Relaxed surfaces of TiPt3 (Pm-3m)

Miller indices refer to the conventional cell with roughly a = 3.9 Å. A slab's termination, or an adsorbate's site, needn't be the most stable one. Unless it was free, the lattice is the bulk crystal's, which may come from another functional.

A (100) slab (24 Pt and 8 Ti atoms), relaxed in r2SCAN:
32
Lattice="5.5449 0 0 0 5.5449 0 0 0 30.3834" pbc="T T F"
Pt 4.159 1.386 7.649
Pt 4.159 4.159 7.649
Pt 2.486 0 9.228
Pt 0.287 2.772 9.228
Ti 5.539 0 9.286
Ti 2.778 2.772 9.286
Pt 1.386 1.386 11.311
Pt 4.159 1.386 11.264
Pt 1.386 4.159 11.311
Pt 4.159 4.159 11.264
Ti 0.003 0 13.214
Pt 2.771 0 13.244
Pt 0.001 2.772 13.244
Ti 2.77 2.772 13.214
Pt 1.386 1.386 15.2
Pt 4.159 1.386 15.183
Pt 1.386 4.159 15.2
Pt 4.159 4.159 15.183
Pt 2.774 0 17.139
Pt 5.544 2.772 17.139
Ti 5.542 0 17.169
Ti 2.775 2.772 17.169
Pt 1.386 1.386 19.12
Pt 4.159 1.386 19.073
Pt 1.386 4.159 19.12
Pt 4.159 4.159 19.073
Ti 0.006 0 21.098
Ti 2.767 2.772 21.098
Pt 3.059 0 21.155
Pt 5.258 2.772 21.155
Pt 1.386 1.386 22.734
Pt 1.386 4.159 22.734

A (311) slab (27 Pt and 9 Ti atoms), relaxed in r2SCAN:
36
Lattice="5.5449 0 0 2.7725 9.1952 0 0 0 24.1574" pbc="T T F"
Ti 5.545 0.058 7.502
Pt 5.545 9.126 7.452
Pt 4.122 4.755 7.564
Pt 6.967 4.755 7.564
Pt 2.772 6.951 8.264
Pt 1.362 2.094 8.485
Pt 4.183 2.094 8.485
Ti 5.545 6.73 8.455
Ti 2.772 4.198 9.674
Pt 5.545 4.106 9.758
Pt 4.155 8.79 9.764
Pt 6.935 8.79 9.764
Ti 5.545 1.699 10.811
Pt 2.772 1.679 10.911
Pt 4.155 6.263 10.867
Pt 6.935 6.263 10.867
Pt 1.386 3.762 12.079
Pt 4.159 3.762 12.079
Pt 2.772 8.359 12.079
Ti 5.545 8.359 12.079
Pt 5.545 5.844 13.246
Pt 1.383 1.26 13.29
Pt 4.162 1.26 13.29
Ti 2.772 5.824 13.346
Pt 2.772 3.417 14.4
Pt 4.155 7.928 14.393
Pt 6.935 7.928 14.393
Ti 5.545 3.325 14.484
Ti 2.772 0.793 15.702
Pt 4.135 5.429 15.672
Pt 6.955 5.429 15.672
Pt 5.545 0.572 15.894
Pt 1.35 2.768 16.593
Pt 4.195 2.768 16.593
Ti 2.772 7.465 16.655
Pt 5.545 7.593 16.706

A (210) slab (42 Pt and 14 Ti atoms), relaxed in r2SCAN:
56
Lattice="7.8417 0 0 0 8.7673 0 0 0 26.9742" pbc="T T F"
Pt 1.898 6.867 7.506
Pt 0.009 2.725 7.647
Ti 3.825 5.294 8.331
Pt 1.971 0.978 8.36
Pt 5.863 1.045 8.395
Ti 0.104 5.183 8.359
Pt 5.669 3.683 8.807
Pt 2.145 3.608 8.956
Pt 3.949 7.914 9.136
Pt 7.812 7.902 9.165
Ti 0.002 1.719 9.944
Ti 3.935 1.772 9.857
Pt 5.895 6.148 9.851
Pt 1.96 6.146 10.047
Pt 7.81 4.388 10.845
Pt 3.959 4.367 10.861
Pt 5.878 8.707 10.896
Pt 1.969 8.751 10.916
Pt 1.944 2.64 11.723
Pt 5.901 2.636 11.735
Ti 3.946 7.031 11.7
Ti 7.821 7.036 11.705
Pt 0 0.887 12.633
Pt 3.93 0.916 12.606
Pt 1.971 5.255 12.605
Pt 5.886 5.258 12.611
Ti 0.007 3.498 13.483
Ti 3.927 3.516 13.491
Pt 1.965 7.892 13.484
Pt 5.886 7.889 13.49
Pt 3.921 6.127 14.341
Pt 1.965 1.755 14.364
Pt 5.892 1.758 14.369
Pt 0.009 6.098 14.368
Pt 1.98 4.378 15.239
Pt 5.865 4.374 15.252
Ti 3.9 8.745 15.269
Ti 0.025 8.75 15.275
Pt 0.038 2.647 16.113
Pt 3.889 2.625 16.13
Pt 5.89 7.03 16.058
Pt 1.957 7.074 16.078
Pt 5.88 0.868 16.927
Ti 3.923 5.295 17.03
Pt 1.974 0.865 17.123
Ti 0.014 5.242 17.117
Pt 0.028 7.867 17.838
Pt 3.892 7.879 17.81
Pt 6.066 3.406 18.018
Pt 1.748 3.331 18.167
Ti 7.746 1.72 18.643
Ti 4.025 1.831 18.615
Pt 1.942 5.968 18.579
Pt 5.892 6.036 18.615
Pt 3.93 4.288 19.327
Pt 5.819 0.147 19.468

A (221) slab (24 Pt and 8 Ti atoms), relaxed in r2SCAN with the first 12 atoms held:
32
Lattice="5.5449 0 0 2.7725 8.3174 0 0 0 24.5021" pbc="T T F"
Ti 2.772 6.469 10.617
Pt 5.545 6.469 10.617
Pt 1.386 4.159 11.271
Pt 4.159 4.159 11.271
Pt 2.772 1.848 11.924
Ti 5.545 1.848 11.924
Pt 4.159 7.855 12.578
Pt 6.931 7.855 12.578
Pt 2.772 5.545 13.231
Ti 5.545 5.545 13.231
Pt 1.386 3.235 13.885
Pt 4.159 3.235 13.885
Pt 1.427 1.287 7.438
Pt 4.118 1.287 7.438
Pt 2.772 7.32 8.093
Ti 5.545 7.479 8.139
Pt 4.115 5.11 8.676
Pt 6.975 5.11 8.676
Ti 2.772 2.771 9.12
Pt 5.545 2.809 9.313
Pt 1.374 0.498 10.019
Pt 4.171 0.498 10.019
Pt 5.545 0.899 14.528
Ti 2.772 0.99 14.668
Pt 4.131 6.869 15.323
Pt 6.958 6.869 15.323
Ti 2.772 4.599 15.734
Pt 5.545 4.646 15.788
Pt 1.412 2.348 16.505
Pt 4.133 2.348 16.505
Ti 5.545 0.141 16.92
Pt 2.772 0.107 17.018

A (211) slab (21 Pt and 7 Ti atoms), relaxed in r2SCAN with the first 12 atoms held:
28
Lattice="5.5449 0 0 0 6.7911 0 0 0 25.1044" pbc="T T F"
Pt 1.386 2.264 10.551
Pt 4.159 2.264 10.551
Ti 0 4.527 11.352
Pt 2.772 4.527 11.352
Pt 1.386 0 12.152
Pt 4.159 0 12.152
Pt 0 2.264 12.952
Ti 2.772 2.264 12.952
Pt 1.386 4.527 13.753
Pt 4.159 4.527 13.753
Ti 0 0 14.553
Pt 2.772 0 14.553
Pt 1.396 0.137 7.463
Pt 4.149 0.137 7.463
Pt 2.772 2.304 8.115
Ti 0 2.186 8.26
Pt 1.36 4.509 8.937
Pt 4.185 4.509 8.937
Ti 2.772 0.035 9.599
Pt 0 6.716 9.794
Pt 1.386 2.274 15.316
Pt 4.159 2.274 15.316
Pt 0 4.43 16.331
Ti 2.772 4.414 16.377
Pt 1.334 6.711 16.864
Pt 4.211 6.711 16.864
Ti 0 2.234 17.567
Pt 2.772 2.218 17.644

A (310) slab (54 Pt and 18 Ti atoms), relaxed in r2SCAN:
72
Lattice="7.8417 0 0 0 12.3988 0 0 0 25.8589" pbc="T T F"
Pt 0 6.338 7.66
Ti 0 12.35 7.655
Pt 1.804 10.506 8.04
Pt 6.038 10.506 8.04
Pt 1.924 4.492 8.17
Pt 5.918 4.492 8.17
Pt 0 2.404 8.568
Ti 0 8.716 8.626
Ti 3.921 8.737 8.637
Pt 3.921 2.558 8.731
Pt 2.183 7.039 8.982
Pt 5.658 7.039 8.982
Pt 1.978 0.647 9.161
Pt 5.864 0.647 9.161
Ti 3.921 5.004 9.685
Ti 0 4.98 9.805
Pt 3.921 11.169 9.787
Pt 0 11.201 9.951
Pt 1.915 3.065 10.472
Pt 5.927 3.065 10.472
Pt 1.952 9.304 10.501
Pt 5.89 9.304 10.501
Ti 0 1.27 10.962
Ti 3.921 1.255 11.026
Pt 0 7.426 11.03
Pt 3.921 7.438 11.069
Pt 1.952 5.596 11.661
Pt 5.89 5.596 11.661
Pt 1.983 11.78 11.713
Pt 5.859 11.78 11.713
Pt 0 3.736 12.326
Pt 3.921 3.754 12.292
Ti 3.921 9.965 12.294
Ti 0 9.914 12.382
Pt 1.96 1.86 12.929
Pt 5.881 1.86 12.929
Pt 1.96 8.059 12.929
Pt 5.881 8.059 12.929
Ti 3.921 6.205 13.477
Pt 3.921 12.382 13.533
Ti 0 6.153 13.565
Pt 0 12.364 13.567
Pt 1.938 4.338 14.146
Pt 5.904 4.338 14.146
Pt 1.969 10.522 14.198
Pt 5.873 10.522 14.198
Ti 0 2.465 14.833
Pt 0 8.681 14.79
Pt 3.921 8.693 14.829
Ti 3.921 2.449 14.897
Pt 2.006 0.655 15.387
Pt 5.836 0.655 15.387
Pt 1.969 6.814 15.358
Pt 5.873 6.814 15.358
Pt 3.921 4.918 15.908
Pt 0 4.95 16.072
Ti 3.921 11.138 16.053
Ti 0 11.115 16.174
Pt 1.943 3.073 16.698
Pt 5.899 3.073 16.698
Pt 1.737 9.08 16.877
Pt 6.104 9.08 16.877
Pt 0 1.161 17.128
Ti 0 7.381 17.222
Ti 3.921 7.402 17.233
Pt 3.921 1.316 17.29
Pt 1.997 11.626 17.689
Pt 5.845 11.626 17.689
Pt 2.117 5.612 17.819
Pt 5.725 5.612 17.819
Ti 3.921 3.769 18.204
Pt 3.921 9.78 18.198

A (110) slab (36 Pt and 12 Ti atoms), relaxed in r2SCAN:
48
Lattice="5.5449 0 0 0 7.8417 0 0 0 31.3347" pbc="T T F"
Pt 2.772 0 7.474
Ti 0 0 7.626
Pt 1.412 1.949 8.734
Pt 4.133 1.949 8.734
Pt 1.412 5.892 8.734
Pt 4.133 5.892 8.734
Ti 2.772 0 9.949
Ti 2.772 3.921 10.04
Pt 0 3.921 10.078
Pt 0 0 10.186
Pt 1.377 1.974 11.544
Pt 4.168 1.974 11.544
Pt 1.377 5.868 11.544
Pt 4.168 5.868 11.544
Ti 0 3.921 12.79
Ti 0 0 12.921
Pt 2.772 0 12.913
Pt 2.772 3.921 12.901
Pt 1.39 1.962 14.292
Pt 4.155 1.962 14.292
Pt 1.39 5.88 14.292
Pt 4.155 5.88 14.292
Ti 2.772 0 15.642
Pt 0 0 15.671
Pt 0 3.921 15.664
Ti 2.772 3.921 15.693
Pt 1.39 1.959 17.043
Pt 4.155 1.959 17.043
Pt 1.39 5.883 17.043
Pt 4.155 5.883 17.043
Pt 2.772 0 18.434
Ti 0 3.921 18.414
Pt 2.772 3.921 18.422
Ti 0 0 18.545
Pt 1.377 1.947 19.791
Pt 4.168 1.947 19.791
Pt 1.377 5.895 19.791
Pt 4.168 5.895 19.791
Pt 0 3.921 21.148
Pt 0 0 21.257
Ti 2.772 0 21.294
Ti 2.772 3.921 21.385
Pt 1.412 1.971 22.601
Pt 4.133 1.971 22.601
Pt 1.412 5.87 22.601
Pt 4.133 5.87 22.601
Ti 0 3.921 23.709
Pt 2.772 3.921 23.861
